Relaxed point defects in BeZnO2 (Pna21)

Each is one defect in a periodic cell, named by the atoms that it adds and removes. Nearby atoms may have rearranged, and its site needn't be the most stable one. Unless it was free, the lattice is the bulk crystal's, which may come from another functional.

One O vacancy (Be32O63Zn32, charge +2), loosely relaxed in r2SCAN:
127
Lattice="0 5.9659 -9.5635 0 -5.9659 -9.5635 -10.0908 5.9659 0" pbc="T T T"
O -9.792 6.503 -17.498
O -7.008 5.039 -17.175
Zn -3.026 0.709 -16.761
Zn -5.509 2.262 -16.752
Be -0.343 -0.788 -16.732
Be -7.92 3.725 -16.732
O -0.25 -0.57 -15.096
O -7.832 3.556 -15.09
O -2.777 3.563 -15.094
O -5.3 5.396 -15.106
O -3.07 0.923 -14.793
O -5.604 2.067 -14.783
O -0.543 2.078 -14.781
O -8.121 6.888 -14.776
Zn -2.073 -0.737 -14.363
Zn -4.603 3.719 -14.356
Zn -7.105 5.231 -14.362
Be -4.685 0.754 -14.346
Be -7.206 2.242 -14.344
Be -2.188 2.249 -14.327
Zn -9.633 3.714 -14.342
Be -9.708 6.698 -14.326
O -4.79 0.57 -12.716
O -7.306 2.41 -12.706
O -2.259 2.414 -12.707
O -9.83 6.539 -12.705
O -4.796 6.539 -12.715
O -1.969 -0.914 -12.391
O -4.484 3.901 -12.387
O -7.013 5.051 -12.39
O -1.96 5.054 -12.368
O -9.549 3.878 -12.337
Zn -0.493 -3.788 -12.038
Be -2.89 -2.238 -11.961
Be -5.398 -0.747 -11.953
Be -0.386 -0.719 -11.979
Zn -8.012 0.737 -11.962
Zn -2.984 0.738 -11.976
Zn -5.488 2.245 -11.97
Zn -0.456 2.251 -11.954
Be -7.887 3.729 -11.975
Be -5.4 5.221 -11.958
Zn -8.013 6.708 -11.966
Be -2.879 3.727 -11.945
O -2.774 -2.414 -10.32
O -5.299 -0.57 -10.323
O -0.282 -0.554 -10.307
O -7.803 3.566 -10.304
O -2.771 3.555 -10.312
O -5.294 5.403 -10.321
O -0.241 5.392 -10.319
O -7.827 9.516 -10.32
O -0.555 -3.916 -9.996
O -8.115 0.929 -9.99
O -3.087 0.925 -10
O -5.607 2.075 -9.988
O -0.555 2.058 -9.983
Zn -9.673 3.678 -9.989
O -8.135 6.875 -9.987
O -3.074 6.887 -9.988
O -5.606 8.032 -10
Be -2.176 -3.727 -9.574
Zn -4.599 -2.248 -9.585
Zn -7.109 -0.742 -9.589
Zn -2.111 -0.728 -9.6
Be -9.705 0.729 -9.575
Be -4.695 0.747 -9.583
Be -7.199 2.239 -9.563
Be -2.165 2.238 -9.566
Zn -4.584 3.725 -9.595
Zn -2.059 5.232 -9.588
Zn -7.096 5.252 -9.594
Be -9.732 6.717 -9.563
Be -4.688 6.722 -9.571
Be -7.211 8.204 -9.566
Zn -9.628 9.678 -9.585
O -2.255 -3.539 -7.925
O -4.804 0.549 -7.945
O -7.324 2.437 -7.905
O -2.263 2.407 -7.921
O -9.838 6.503 -7.91
O -4.803 6.545 -7.932
O -7.318 8.372 -7.926
O -4.477 -2.07 -7.608
O -1.979 -0.895 -7.607
O -4.492 3.9 -7.61
O -7.002 5.055 -7.608
O -1.954 5.06 -7.605
O -9.524 9.856 -7.608
Be -2.896 -2.231 -7.155
Be -5.408 -0.767 -7.175
Zn -7.989 0.713 -7.172
Zn -3.037 0.769 -7.187
Zn -5.43 2.211 -7.197
Zn -0.459 2.296 -7.184
Be -2.877 3.734 -7.174
Be -5.369 5.239 -7.17
Zn -8.011 6.717 -7.177
Zn -0.629 -4.02 -7.107
Be -0.614 -0.41 -7.06
Be -7.507 3.704 -7.053
O -0.277 -0.583 -5.559
O -7.825 3.579 -5.545
O -2.776 3.554 -5.543
O -5.298 5.395 -5.54
O -3.081 0.912 -5.227
O -5.606 2.075 -5.235
O -0.554 2.056 -5.216
O -8.127 6.879 -5.22
Be -4.695 0.744 -4.78
Be -7.202 2.222 -4.769
Be -2.176 2.235 -4.789
Zn -9.638 3.721 -4.789
Zn -4.582 3.718 -4.79
Zn -7.091 5.271 -4.753
Be -9.714 6.715 -4.779
Zn -2.113 -0.739 -4.745
O -7.311 2.413 -3.154
O -2.286 2.404 -3.154
O -9.816 6.509 -3.161
O -9.533 3.89 -2.839
O -4.489 3.9 -2.827
O -7.01 5.048 -2.815
Be -0.349 -0.759 -2.386
Zn -2.999 0.73 -2.395
Zn -5.5 2.252 -2.405
Be -7.922 3.724 -2.389

One O vacancy (Be32O63Zn32, charge +1, atomic moments summing to 0.5 μB), loosely relaxed in r2SCAN:
127
Lattice="0 5.9659 -9.5635 0 -5.9659 -9.5635 -10.0908 5.9659 0" pbc="T T T"
O -9.831 6.545 -17.496
O -7.015 5.044 -17.174
Zn -2.956 0.748 -16.757
Zn -5.502 2.246 -16.752
Be -0.362 -0.735 -16.737
Be -7.925 3.727 -16.735
O -0.255 -0.573 -15.102
O -7.83 3.552 -15.096
O -2.783 3.561 -15.102
O -5.308 5.394 -15.1
O -3.075 0.918 -14.786
O -5.609 2.063 -14.779
O -0.542 2.082 -14.839
O -8.121 6.883 -14.779
Zn -2.063 -0.731 -14.359
Be -2.162 2.239 -14.365
Zn -9.639 3.72 -14.361
Zn -4.601 3.715 -14.361
Zn -7.114 5.225 -14.352
Be -9.731 6.712 -14.36
Be -4.682 0.749 -14.348
Be -7.214 2.239 -14.34
O -4.785 0.567 -12.712
O -7.319 2.406 -12.699
O -2.251 2.415 -12.725
O -9.841 6.536 -12.713
O -4.793 6.534 -12.708
O -1.965 -0.918 -12.384
O -9.54 3.893 -12.39
O -4.487 3.895 -12.389
O -7.019 5.042 -12.375
O -1.967 5.05 -12.381
Zn -0.457 -3.724 -11.982
Be -2.883 -2.242 -11.956
Be -0.358 -0.758 -11.955
Be -5.399 -0.75 -11.955
Zn -8.029 0.73 -11.958
Zn -2.972 0.744 -11.986
Zn -5.5 2.243 -11.977
Zn -0.451 2.247 -11.968
Be -2.879 3.722 -11.956
Be -5.404 5.215 -11.952
Zn -8.03 6.698 -11.971
Be -7.942 3.722 -11.947
O -2.786 -2.419 -10.318
O -5.305 -0.576 -10.323
O -0.249 -0.605 -10.292
O -7.863 3.547 -10.287
O -2.771 3.549 -10.321
O -5.302 5.391 -10.312
O -0.249 5.382 -10.323
O -7.83 9.508 -10.323
O -0.568 -3.919 -10.016
O -8.122 0.915 -9.985
O -3.083 0.917 -10.006
O -5.607 2.069 -9.998
O -0.554 2.05 -9.994
O -8.133 6.871 -9.989
O -3.082 6.877 -9.995
O -5.608 8.025 -9.998
Be -2.176 -3.735 -9.571
Zn -4.6 -2.253 -9.581
Zn -7.117 -0.747 -9.586
Zn -2.088 -0.737 -9.614
Be -9.729 0.732 -9.57
Be -4.693 0.739 -9.583
Be -7.206 2.232 -9.57
Be -2.164 2.232 -9.571
Zn -4.581 3.715 -9.59
Zn -7.118 5.224 -9.607
Zn -2.064 5.229 -9.589
Be -9.735 6.697 -9.573
Be -4.687 6.71 -9.56
Be -7.213 8.195 -9.564
Zn -9.634 9.676 -9.583
Zn -9.669 3.678 -9.52
O -2.255 -3.536 -7.929
O -4.797 0.55 -7.943
O -7.28 2.41 -7.908
O -2.26 2.411 -7.927
O -9.844 6.512 -7.915
O -4.774 6.541 -7.92
O -7.319 8.366 -7.922
O -4.494 -2.072 -7.609
O -2.004 -0.885 -7.611
O -4.485 3.893 -7.609
O -6.997 5.047 -7.611
O -1.963 5.053 -7.614
O -9.53 9.877 -7.612
Zn -0.422 -3.67 -7.26
Be -2.902 -2.24 -7.168
Be -5.415 -0.761 -7.173
Zn -8.029 0.718 -7.183
Zn -3.027 0.774 -7.187
Zn -5.429 2.21 -7.188
Zn -0.455 2.299 -7.193
Be -2.872 3.739 -7.174
Be -5.357 5.234 -7.169
Zn -8.018 6.703 -7.181
Be -0.587 -0.475 -7.091
Be -7.56 3.69 -7.081
O -0.281 -0.576 -5.561
O -7.813 3.568 -5.547
O -2.773 3.557 -5.538
O -5.3 5.39 -5.537
O -3.082 0.915 -5.221
O -5.602 2.068 -5.224
O -0.556 2.058 -5.231
O -8.132 6.875 -5.221
Zn -2.111 -0.743 -4.761
Be -4.693 0.74 -4.776
Be -7.201 2.217 -4.77
Be -2.165 2.238 -4.782
Zn -9.641 3.713 -4.81
Zn -4.58 3.716 -4.792
Zn -7.098 5.258 -4.763
Be -9.727 6.721 -4.776
O -9.835 6.53 -3.155
O -7.311 2.406 -3.149
O -2.267 2.406 -3.148
O -9.533 3.896 -2.849
O -4.488 3.896 -2.829
O -7.013 5.047 -2.818
Be -0.357 -0.75 -2.396
Zn -2.984 0.734 -2.4
Zn -5.499 2.247 -2.403
Be -7.926 3.723 -2.395

One Zn vacancy (Be32O64Zn31, charge -2), loosely relaxed in r2SCAN:
127
Lattice="0 5.9659 -9.5635 0 -5.9659 -9.5635 -10.0908 5.9659 0" pbc="T T T"
O -9.849 6.581 -17.466
O -7.005 5.065 -17.165
Be -0.348 -0.743 -16.756
Zn -2.945 0.758 -16.752
Be -7.929 3.733 -16.76
Zn -5.491 2.242 -16.747
O -0.251 -0.619 -15.117
O -2.782 3.534 -15.114
O -7.816 3.558 -15.113
O -5.289 5.382 -15.093
O -3.132 0.884 -14.783
O -5.602 2.074 -14.776
O -8.132 6.859 -14.782
O -0.65 1.932 -14.743
Zn -2.068 -0.74 -14.386
Be -7.207 2.235 -14.352
Be -2.163 2.204 -14.355
Zn -9.62 3.712 -14.359
Zn -4.564 3.713 -14.357
Zn -7.106 5.235 -14.368
Be -9.764 6.711 -14.361
Be -4.725 0.722 -14.347
O -4.793 0.568 -12.701
O -7.311 2.414 -12.709
O -2.305 2.404 -12.708
O -9.832 6.512 -12.713
O -4.777 6.526 -12.69
O -1.969 -0.922 -12.4
O -9.529 3.897 -12.388
O -4.496 3.898 -12.382
O -1.962 5.032 -12.374
O -7.007 5.052 -12.388
Zn -0.408 2.328 -12.203
O -9.507 9.905 -12.212
Zn -0.454 -3.717 -11.973
Be -2.886 -2.239 -11.958
Be -5.418 -0.742 -11.958
Be -0.357 -0.745 -11.96
Zn -8.042 0.725 -11.986
Zn -2.971 0.734 -11.972
Zn -5.499 2.243 -11.978
Be -7.925 3.731 -11.957
Zn -8.029 6.717 -11.994
Be -2.882 3.722 -11.949
Be -5.4 5.218 -11.947
O -2.781 -2.403 -10.316
O -5.3 -0.567 -10.31
O -0.254 -0.571 -10.332
O -7.817 3.557 -10.328
O -2.795 3.556 -10.308
O -5.298 5.389 -10.309
O -0.288 5.452 -10.283
O -7.767 9.525 -10.289
O -0.57 2.067 -10.064
O -0.554 -3.871 -10.007
O -8.133 0.923 -10.006
O -3.08 0.914 -10.001
O -5.598 2.061 -10.006
O -8.116 6.894 -10.022
O -3.073 6.89 -9.999
O -5.586 8.021 -9.999
Zn -9.642 9.683 -9.703
Be -2.146 -3.718 -9.553
Zn -4.595 -2.249 -9.586
Zn -7.118 -0.72 -9.573
Zn -2.056 -0.727 -9.577
Be -4.677 0.747 -9.554
Be -7.209 2.235 -9.574
Be -2.144 2.234 -9.585
Zn -9.63 3.727 -9.57
Zn -4.6 3.709 -9.56
Zn -7.122 5.239 -9.586
Zn -2.077 5.231 -9.573
Be -9.742 6.743 -9.608
Be -4.674 6.71 -9.56
Be -7.196 8.206 -9.559
Be -9.752 0.777 -9.535
O -7.301 2.404 -7.958
O -9.826 6.564 -7.977
O -2.232 -3.546 -7.923
O -4.771 0.578 -7.913
O -2.262 2.405 -7.928
O -4.769 6.537 -7.92
O -7.296 8.369 -7.92
O -9.524 9.873 -7.668
O -4.488 -2.069 -7.615
O -1.967 -0.917 -7.626
O -9.513 3.924 -7.638
O -4.502 3.894 -7.595
O -1.974 5.044 -7.603
O -7.008 5.069 -7.636
Be -2.865 -2.237 -7.181
Be -5.395 -0.742 -7.168
Be -0.329 -0.728 -7.153
Zn -8.038 0.757 -7.185
Zn -0.438 2.257 -7.201
Be -2.889 3.719 -7.167
Be -5.422 5.227 -7.155
Zn -8.038 6.692 -7.182
Zn -2.951 0.725 -7.144
Zn -5.524 2.243 -7.144
Be -7.923 3.724 -7.145
Zn -0.404 -3.618 -7.024
O -0.246 -0.454 -5.617
O -7.722 3.506 -5.609
O -2.812 3.544 -5.53
O -5.37 5.396 -5.523
O -3.045 0.872 -5.183
O -5.574 2.028 -5.187
O -0.562 2.112 -5.222
O -8.119 6.904 -5.218
Zn -1.895 -0.843 -4.791
Be -4.651 0.728 -4.77
Be -2.168 2.226 -4.784
Be -7.263 2.262 -4.795
Zn -4.637 3.73 -4.806
Zn -7.285 5.147 -4.801
Be -9.747 6.703 -4.811
O -9.849 6.553 -3.15
O -7.309 2.419 -3.143
O -2.27 2.413 -3.14
O -4.494 3.901 -2.822
O -7.01 5.06 -2.82
Be -0.331 -0.76 -2.387
Zn -2.953 0.72 -2.421
Zn -5.505 2.243 -2.419
Be -7.951 3.74 -2.392

One Zn vacancy (Be32O64Zn31, charge -1, atomic moments summing to 0.9 μB), relaxed in r2SCAN:
127
Lattice="0 5.9659 -9.5635 0 -5.9659 -9.5635 -10.0908 5.9659 0" pbc="T T T"
O -9.846 6.575 -17.469
O -7.004 5.058 -17.167
Be -0.351 -0.742 -16.756
Zn -2.951 0.754 -16.752
Be -7.926 3.732 -16.756
Zn -5.489 2.245 -16.749
O -0.251 -0.616 -15.112
O -2.778 3.539 -15.107
O -7.821 3.554 -15.11
O -5.294 5.385 -15.097
O -3.122 0.887 -14.783
O -0.643 1.922 -14.769
O -5.602 2.072 -14.779
O -8.132 6.864 -14.783
Zn -2.07 -0.74 -14.38
Zn -9.622 3.708 -14.359
Zn -4.572 3.714 -14.36
Zn -7.109 5.233 -14.367
Be -4.72 0.73 -14.342
Be -7.203 2.235 -14.349
Be -2.167 2.211 -14.349
Be -9.746 6.705 -14.349
O -4.792 0.569 -12.702
O -7.311 2.413 -12.709
O -2.293 2.408 -12.71
O -9.827 6.516 -12.71
O -4.784 6.535 -12.699
O -1.967 -0.92 -12.399
O -9.53 3.894 -12.392
O -4.492 3.901 -12.387
O -1.965 5.045 -12.384
O -7.009 5.052 -12.39
O -9.519 9.898 -12.22
Zn -0.419 2.302 -12.133
Zn -0.455 -3.716 -11.967
Be -2.883 -2.237 -11.957
Be -5.411 -0.744 -11.956
Be -0.358 -0.747 -11.958
Zn -8.03 0.73 -11.975
Zn -2.972 0.735 -11.974
Zn -5.497 2.246 -11.975
Be -7.924 3.73 -11.957
Be -2.881 3.727 -11.952
Be -5.401 5.22 -11.952
Zn -8.025 6.711 -11.984
O -2.778 -2.406 -10.316
O -5.3 -0.568 -10.313
O -0.254 -0.573 -10.327
O -7.82 3.557 -10.324
O -2.79 3.557 -10.313
O -5.299 5.393 -10.314
O -0.28 5.442 -10.293
O -7.779 9.526 -10.297
O -0.565 2.065 -10.051
O -0.553 -3.877 -10.003
O -8.13 0.92 -10
O -3.08 0.913 -10.002
O -5.6 2.064 -10.003
O -8.116 6.891 -10.013
O -3.074 6.889 -9.996
O -5.591 8.026 -9.999
Zn -9.641 9.682 -9.68
Be -2.149 -3.72 -9.553
Zn -4.592 -2.248 -9.585
Zn -7.112 -0.724 -9.573
Zn -2.059 -0.729 -9.581
Be -4.68 0.747 -9.559
Be -7.21 2.237 -9.571
Be -2.151 2.234 -9.586
Zn -9.632 3.724 -9.574
Zn -4.597 3.713 -9.571
Zn -7.116 5.235 -9.585
Zn -2.076 5.23 -9.576
Be -9.738 6.733 -9.6
Be -4.678 6.712 -9.562
Be -7.198 8.204 -9.559
Be -9.745 0.774 -9.539
O -9.826 6.559 -7.964
O -2.234 -3.546 -7.92
O -4.776 0.576 -7.919
O -7.306 2.406 -7.947
O -2.262 2.407 -7.933
O -4.774 6.537 -7.92
O -7.298 8.371 -7.921
O -9.523 9.875 -7.66
O -4.483 -2.068 -7.612
O -1.96 -0.915 -7.617
O -9.52 3.92 -7.627
O -4.496 3.898 -7.601
O -1.97 5.045 -7.604
O -7.01 5.062 -7.625
Be -2.868 -2.238 -7.177
Be -5.395 -0.743 -7.173
Be -0.334 -0.731 -7.174
Zn -8.031 0.745 -7.189
Zn -2.963 0.729 -7.169
Zn -5.513 2.245 -7.171
Zn -0.439 2.263 -7.214
Be -7.93 3.726 -7.165
Be -2.885 3.721 -7.172
Be -5.416 5.225 -7.164
Zn -8.031 6.696 -7.186
Zn -0.416 -3.637 -7.056
O -0.261 -0.459 -5.601
O -7.75 3.527 -5.596
O -2.802 3.541 -5.534
O -5.359 5.391 -5.524
O -3.052 0.878 -5.198
O -5.593 2.046 -5.204
O -0.558 2.09 -5.23
O -8.115 6.891 -5.214
Zn -1.947 -0.815 -4.793
Be -4.666 0.729 -4.775
Be -7.264 2.25 -4.786
Be -2.169 2.225 -4.783
Zn -4.621 3.724 -4.802
Zn -7.229 5.165 -4.793
Be -9.722 6.712 -4.791
O -9.839 6.548 -3.151
O -7.317 2.421 -3.145
O -2.266 2.412 -3.144
O -4.492 3.899 -2.825
O -7.011 5.057 -2.82
Be -0.348 -0.747 -2.389
Zn -2.968 0.729 -2.412
Zn -5.509 2.248 -2.415
Be -7.939 3.739 -2.39

One Be vacancy (Be31O64Zn32, charge -2), loosely relaxed in r2SCAN:
127
Lattice="0 5.9659 -9.5635 0 -5.9659 -9.5635 -10.0908 5.9659 0" pbc="T T T"
O -9.884 6.491 -17.301
O -7.008 5.038 -17.159
Zn -2.963 0.737 -16.752
Zn -5.5 2.249 -16.751
Be -0.357 -0.751 -16.665
Be -7.933 3.729 -16.728
O -7.824 3.54 -15.092
O -2.801 3.547 -15.1
O -5.309 5.392 -15.089
O -0.278 -0.64 -15.014
O -3.093 0.908 -14.772
O -0.585 2.045 -14.809
O -5.606 2.066 -14.782
O -8.133 6.884 -14.804
Be -2.159 2.23 -14.352
Zn -7.146 5.244 -14.396
Be -9.746 6.699 -14.37
Zn -2.089 -0.744 -14.337
Be -4.694 0.751 -14.337
Be -7.213 2.23 -14.329
Zn -9.631 3.67 -14.314
Zn -4.6 3.714 -14.343
O -4.79 0.581 -12.705
O -7.311 2.401 -12.708
O -2.262 2.406 -12.703
O -9.836 6.534 -12.705
O -4.774 6.537 -12.71
O -1.988 5.041 -12.464
O -1.974 -0.922 -12.37
O -9.528 3.877 -12.366
O -4.493 3.894 -12.379
O -7.003 5.054 -12.41
Be -5.42 -0.734 -11.952
Zn -2.978 0.737 -11.957
Zn -0.44 2.26 -11.958
Be -7.918 3.723 -11.957
Be -5.4 5.222 -11.959
Zn -8.027 6.698 -11.981
Zn -0.461 -3.792 -11.88
Be -2.904 -2.24 -11.947
Be -0.349 -0.762 -11.944
Zn -8.1 0.726 -11.882
Zn -5.521 2.242 -11.932
Be -2.866 3.739 -11.946
O -0.27 5.234 -10.465
O -2.903 -2.37 -10.318
O -0.238 -0.57 -10.315
O -5.293 -0.542 -10.328
O -7.775 3.576 -10.325
O -2.732 3.598 -10.315
O -5.303 5.417 -10.323
O -7.815 9.502 -10.336
O -0.714 -3.697 -10.012
O -3.048 0.921 -9.987
O -7.844 0.957 -10.03
O -5.486 2.143 -9.968
O -0.539 2.061 -9.99
O -8.118 6.88 -10.002
O -3.095 6.895 -9.994
O -5.611 8.031 -9.997
Be -2.212 -3.664 -9.579
Zn -4.667 -2.218 -9.561
Zn -2.05 -0.765 -9.608
Zn -7.15 -0.74 -9.589
Be -4.666 0.766 -9.567
Be -7.122 2.251 -9.575
Be -2.141 2.269 -9.574
Zn -9.594 3.659 -9.598
Zn -4.503 3.792 -9.568
Zn -7.104 5.238 -9.577
Be -9.733 6.71 -9.574
Be -4.679 6.721 -9.564
Be -7.217 8.202 -9.572
Zn -9.625 9.735 -9.556
Zn -1.884 5.366 -9.546
O -2.332 -3.539 -7.923
O -4.786 0.567 -7.924
O -7.273 2.443 -7.926
O -2.269 2.42 -7.924
O -9.834 6.531 -7.932
O -4.789 6.543 -7.92
O -7.311 8.374 -7.926
O -4.511 -2.057 -7.592
O -1.972 -0.92 -7.616
O -9.519 3.901 -7.605
O -4.488 3.912 -7.585
O -1.98 5.041 -7.577
O -7.006 5.064 -7.605
O -9.533 9.839 -7.577
Zn -0.467 -3.748 -7.332
Zn -8.075 0.75 -7.333
Be -2.901 -2.238 -7.171
Be -0.354 -0.761 -7.192
Be -5.42 -0.742 -7.166
Zn -2.969 0.739 -7.208
Zn -5.486 2.246 -7.195
Zn -0.455 2.241 -7.196
Be -7.914 3.729 -7.177
Be -2.881 3.738 -7.165
Be -5.404 5.23 -7.165
Zn -8.028 6.701 -7.195
O -0.257 -0.577 -5.561
O -2.796 3.547 -5.525
O -7.804 3.556 -5.543
O -5.318 5.405 -5.529
O -3.086 0.916 -5.233
O -0.571 2.049 -5.226
O -5.599 2.058 -5.224
O -8.131 6.884 -5.231
Zn -9.65 3.675 -4.878
Zn -2.073 -0.739 -4.84
Be -4.686 0.743 -4.784
Be -7.216 2.218 -4.801
Be -2.172 2.232 -4.772
Zn -4.612 3.72 -4.806
Zn -7.135 5.236 -4.781
Be -9.74 6.702 -4.79
O -7.288 2.395 -3.155
O -9.844 6.521 -3.179
O -2.279 2.407 -3.143
O -9.507 3.858 -2.927
O -4.506 3.907 -2.849
O -7.017 5.046 -2.834
Be -0.359 -0.807 -2.438
Zn -2.953 0.715 -2.389
Zn -5.485 2.247 -2.406
Be -7.925 3.72 -2.419

One interstitial O atom (Be32O65Zn32, charge -2), loosely relaxed in r2SCAN:
129
Lattice="0 5.9659 -9.5635 0 -5.9659 -9.5635 -10.0908 5.9659 0" pbc="T T T"
O -6.737 4.493 -17.522
O -9.913 6.551 -17.522
O -4.357 3.789 -17.152
Zn -2.991 0.735 -16.757
Zn -5.55 2.299 -16.831
Be -7.85 3.625 -16.843
Be -0.375 -0.755 -16.738
O -7.762 3.576 -15.168
O -0.263 -0.544 -15.107
O -2.71 3.523 -15.091
O -5.016 5.321 -14.989
O -3.071 0.909 -14.778
O -5.604 2.029 -14.823
O -0.582 2.08 -14.761
Zn -7.006 5.381 -14.574
O -8.276 7.011 -14.546
Zn -2.058 -0.735 -14.356
Be -4.689 0.741 -14.375
Be -7.186 2.264 -14.384
Zn -4.548 3.619 -14.37
Zn -9.546 3.77 -14.415
Be -2.154 2.237 -14.333
Be -9.786 6.745 -14.27
O -4.789 0.58 -12.74
O -7.308 2.43 -12.746
O -2.27 2.421 -12.7
O -4.735 6.545 -12.645
O -9.942 6.552 -12.646
O -6.984 5.074 -12.484
O -1.986 -0.928 -12.387
O -9.529 3.941 -12.432
O -4.479 3.876 -12.369
O -1.964 5.047 -12.382
Zn -8.042 6.697 -12.097
Zn -0.427 -3.665 -11.993
Be -5.391 -0.74 -11.968
Zn -2.975 0.736 -12.004
Zn -8.02 0.762 -12.003
Zn -5.505 2.247 -11.987
Be -7.906 3.782 -12.032
Be -5.394 5.216 -11.981
Be -2.898 -2.231 -11.929
Be -0.394 -0.744 -11.934
Zn -0.466 2.286 -11.943
Be -2.894 3.729 -11.94
O -5.284 -0.55 -10.375
O -7.835 3.586 -10.403
O -2.814 -2.415 -10.3
O -0.3 -0.597 -10.301
O -2.787 3.558 -10.299
O -5.307 5.373 -10.319
O -0.271 5.399 -10.325
O -7.862 9.494 -10.339
O -3.043 0.933 -10.062
O -8.165 6.842 -10.09
O -0.556 -3.877 -10.028
O -8.148 0.936 -10.029
O -5.611 2.065 -10.03
O -0.556 2.078 -9.986
O -3.076 6.88 -9.992
O -5.62 8.019 -9.992
Be -2.174 -3.72 -9.565
Zn -7.123 -0.701 -9.621
Be -4.648 0.742 -9.608
Be -9.756 0.763 -9.602
Be -2.161 2.233 -9.56
Be -7.221 2.282 -9.603
Zn -9.613 3.722 -9.575
Zn -7.125 5.244 -9.607
Zn -2.08 5.228 -9.575
Be -9.745 6.697 -9.586
Be -4.699 6.704 -9.567
Be -7.25 8.152 -9.594
Zn -9.629 9.695 -9.573
Zn -4.667 -2.202 -9.496
Zn -2.12 -0.743 -9.548
Zn -4.612 3.696 -9.546
O -4.624 0.52 -8.045
O -7.38 2.561 -8.046
O -7.404 8.16 -7.956
O -2.215 -3.592 -7.933
O -2.251 2.4 -7.922
O -9.865 6.525 -7.939
O -4.781 6.51 -7.935
O -1.944 -0.939 -7.59
O -4.523 3.827 -7.576
O -9.546 3.923 -7.597
O -1.982 5.03 -7.609
O -7.001 5.071 -7.626
O -9.523 9.874 -7.612
Zn -0.473 -3.675 -7.153
Be -2.852 -2.276 -7.163
Be -0.379 -0.741 -7.169
Be -5.565 -0.595 -7.193
Zn -8.253 0.941 -7.167
Zn -0.439 2.249 -7.195
Be -2.9 3.697 -7.17
Be -7.909 3.774 -7.205
Be -5.4 5.196 -7.184
Zn -2.966 0.711 -7.14
Zn -5.615 2.093 -7.144
Zn -8.086 6.607 -7.133
O -6.614 0.464 -6.663
O -7.795 3.58 -5.553
O -0.249 -0.559 -5.524
O -2.746 3.566 -5.535
O -5.29 5.387 -5.547
O -2.994 0.956 -5.181
O -0.508 2.107 -5.211
O -8.125 6.883 -5.186
O -5.543 2.099 -5.06
Zn -2.089 -0.75 -4.802
Be -2.119 2.265 -4.772
Zn -9.608 3.708 -4.808
Zn -4.559 3.725 -4.798
Zn -7.088 5.236 -4.789
Be -9.732 6.727 -4.771
Be -4.616 0.735 -4.725
Be -7.204 2.249 -4.735
O -2.243 2.436 -3.131
O -7.285 2.462 -3.099
O -9.848 6.556 -3.137
O -9.539 3.917 -2.84
O -4.476 3.918 -2.824
O -7.017 5.074 -2.825
Be -0.364 -0.738 -2.399
Zn -2.934 0.756 -2.396
Zn -5.478 2.259 -2.399
Be -7.928 3.736 -2.376
